Relaxed crystal structures

LaRu2B2 (Fddd), no spin, relaxed in r2SCAN:
{"group": "Fddd", "origin": 1, "cell": {"a": 6.502, "b": 9.17, "c": 10.144}, "sites": [["La", "8a", 0, 0, 0], ["Ru", "16g", 0, 0, 0.6367], ["B", "16f", 0, 0.3221, 0]]}

LaRe3B2 (P6/mmm), relaxed in r2SCAN:
{"group": "P6/mmm", "cell": {"a": 5.633, "c": 3.131}, "sites": [["La", "1a", 0, 0, 0], ["Re", "3g", 0.5, 0, 0.5], ["B", "2c", "1/3", "2/3", 0]]}

LaOs3B2 (P6/mmm), no spin, relaxed in r2SCAN:
{"group": "P6/mmm", "cell": {"a": 5.638, "c": 3.013}, "sites": [["La", "1a", 0, 0, 0], ["Os", "3g", 0.5, 0, 0.5], ["B", "2c", "1/3", "2/3", 0]]}

LaLuOs4B4 (F222), relaxed in r2SCAN:
{"group": "F222", "cell": {"a": 6.671, "b": 8.973, "c": 9.916}, "sites": [["La", "4a", 0, 0, 0], ["Lu", "4c", 0.25, 0.25, 0.25], ["Os", "8g", 0, 0, 0.639], ["Os", "8h", 0.25, 0.25, 0.6126], ["B", "8f", 0, 0.3153, 0], ["B", "8i", 0.25, 0.5596, 0.25]]}

LaYOs4B4 (F222), relaxed in r2SCAN:
{"group": "F222", "cell": {"a": 6.64, "b": 9.046, "c": 9.983}, "sites": [["La", "4a", 0, 0, 0], ["Y", "4c", 0.25, 0.25, 0.25], ["Os", "8g", 0, 0, 0.638], ["Os", "8h", 0.25, 0.25, 0.613], ["B", "8f", 0, 0.316, 0], ["B", "8i", 0.25, 0.5621, 0.25]]}

LaOs2Si2B (P4/mmm), relaxed in r2SCAN:
{"group": "P4/mmm", "cell": {"a": 4.169, "c": 5.431}, "sites": [["La", "1a", 0, 0, 0], ["Os", "2e", 0, 0.5, 0.5], ["Si", "2h", 0.5, 0.5, 0.2271], ["B", "1b", 0, 0, 0.5]]}
